Relaxed point defects in TaAgAu2Se4 (P-42m)

Each is one defect in a periodic cell, named by the atoms that it adds and removes. Nearby atoms may have rearranged, and its site needn't be the most stable one. Unless it was free, the lattice is the bulk crystal's, which may come from another functional.

One interstitial H atom (Ag6Au12HSe24Ta6, charge +1), loosely relaxed in r2SCAN+rVV10:
49
Lattice="5.9909 -5.9909 6.1966 5.9909 -5.9909 -6.1966 5.9909 11.9818 0" pbc="T T T"
Ta 11.938 5.963 -6.151
Au 9.014 0.138 -6.013
Se 7.362 -4.554 -4.681
Se 10.546 4.498 -4.679
Ag 5.958 -0.161 -3.142
Ag 11.97 -0.004 -3.086
Ag 11.914 5.989 -3.054
Se 4.513 1.339 -1.519
Se 10.52 1.44 -1.47
Se 13.398 4.534 -1.475
Se 7.435 4.563 -1.465
Se 4.555 -4.546 -1.389
Se 10.484 -4.497 -1.423
Se 7.444 -1.46 -1.448
Se 1.413 -1.411 -1.423
Se 13.403 -1.426 -1.43
Se 16.415 1.37 -1.392
Au 12.263 -8.995 -0.396
Au 5.919 2.982 -0.127
Au 9.022 -6.102 -0.017
Ta 12.007 -5.878 -0.04
Au 11.934 -2.946 0.035
Ta 5.969 -0.03 -0.02
Au 8.959 0.036 0.011
Ta 11.946 0.023 0.016
Au 11.962 2.987 -0.014
Ta 6.003 5.985 0.012
Au 8.988 5.965 0.044
Ta 11.987 5.966 0.03
Au 6.017 8.983 0.019
Au 6.074 -3.03 0.051
Au 2.973 -0.002 0.084
Au 14.924 -0.083 0.15
Se 10.748 -7.622 1.215
Se 7.36 1.47 1.415
Se 7.485 -4.636 1.494
Se 13.333 -4.506 1.544
Se 4.565 -1.473 1.474
Se 10.496 -1.404 1.488
Se 13.377 1.453 1.498
Se 4.563 4.532 1.462
Se 10.545 4.525 1.485
Se 7.434 7.414 1.488
Ag 11.957 -0.002 3.123
Ag 5.875 0.111 3.065
Ag 11.931 5.994 3.129
Se 7.543 -1.153 4.652
H 7.244 -3.783 4.83
Se 10.545 1.45 4.77

One interstitial H atom (Ag6Au12HSe24Ta6, charge -1), loosely relaxed in r2SCAN+rVV10:
49
Lattice="5.9909 -5.9909 6.1966 5.9909 -5.9909 -6.1966 5.9909 11.9818 0" pbc="T T T"
Se 10.587 4.581 -4.725
Se 7.965 -4.004 -4.241
Ag 6.226 -5.756 -3.494
Ag 12.014 -0.072 -3.086
Ag 5.897 0 -3.069
Se 7.421 -7.362 -1.608
Se 4.603 -4.581 -1.612
Se 10.517 1.379 -1.503
Se 7.368 4.529 -1.511
Se 10.528 -10.323 -1.429
Se 10.556 -4.57 -1.443
Se 1.658 -1.43 -1.434
Se 7.379 -1.447 -1.448
Se 13.465 -1.386 -1.37
Se 4.448 1.346 -1.36
Au 12.01 3.011 -0.209
Au 9.002 5.996 -0.185
Ta 11.976 5.987 -0.1
Au 8.984 -6.078 -0.005
Ta 11.978 -5.989 0.041
Au 14.959 -6.015 0.003
Au 5.862 -3.005 -0.019
Au 12.01 -2.999 0.005
Ta 5.967 -0.01 0.038
Au 8.95 -0.018 0.01
Ta 11.949 0.014 0.02
Au 5.943 2.953 -0.046
Ta 6.007 5.971 0.018
Au 14.937 0.232 0.12
Au 6.25 8.935 0.052
Au 12.142 -9.518 0.308
Au 2.461 0.153 0.336
Se 10.526 4.522 1.308
Se 10.585 -7.495 1.432
Se 7.386 -4.582 1.41
Se 13.415 -4.566 1.519
Se 4.488 -1.4 1.459
Se 10.526 -1.446 1.461
Se 7.408 1.436 1.49
Se 13.303 1.532 1.498
Se 4.562 4.535 1.46
Se 7.531 7.327 1.489
Ag 11.914 5.941 3
Ag 6.009 -0.078 3.135
Ag 11.892 0.031 3.115
H 10.9 4.877 4.667
Se 10.569 1.472 4.826
Se 7.365 -1.51 4.854
Ta 11.785 5.807 5.911

One interstitial H atom (Ag6Au12HSe24Ta6, atomic moments summing to 0.7 μB), loosely relaxed in r2SCAN+rVV10:
49
Lattice="5.9909 -5.9909 6.1966 5.9909 -5.9909 -6.1966 5.9909 11.9818 0" pbc="T T T"
Au 9.018 0.173 -6.089
Se 10.571 4.591 -4.705
Se 7.445 -4.564 -4.59
Ag 5.926 -0.129 -3.139
Ag 11.983 -0.019 -3.099
Ag 5.972 -5.973 -3.036
Se 7.431 -1.45 -1.462
Se 4.497 1.347 -1.494
Se 10.53 1.426 -1.476
Se 16.339 1.389 -1.509
Se 13.401 4.521 -1.458
Se 7.424 4.609 -1.476
Se 4.558 -4.551 -1.391
Se 10.476 -4.547 -1.426
Se 13.371 -1.466 -1.429
Se 1.453 -1.363 -1.448
Au 12.275 -8.98 -0.349
Ta 12.015 -5.951 -0.052
Au 5.915 3.011 -0.149
Au 9.02 -6.133 0.033
Au 6.075 -3.027 0.045
Au 11.895 -2.983 0.043
Au 14.955 -0.06 0.044
Ta 5.975 -0.014 -0.021
Au 8.959 0.028 -0.002
Ta 11.945 -0.003 0.012
Au 11.962 2.973 -0.009
Ta 5.997 6.034 0.003
Ta 11.985 5.959 0.027
Au 6.049 9.078 0.037
Au 8.981 5.988 0.06
Au 2.995 -0.022 0.169
Se 10.716 -7.624 1.27
Se 7.379 1.505 1.384
Se 4.555 4.567 1.429
Se 7.475 -4.636 1.489
Se 13.337 -4.527 1.524
Se 4.609 -1.469 1.5
Se 10.486 -1.407 1.494
Se 13.392 1.422 1.469
Se 10.533 4.517 1.477
Se 7.428 7.449 1.49
Ag 11.927 0.04 3.116
Ag 5.938 0.14 3.06
Ag 11.908 5.998 3.109
Se 7.562 -1.181 4.621
Se 10.573 1.526 4.772
H 7.038 -4.293 5.101
Ta 5.997 -5.871 6.153
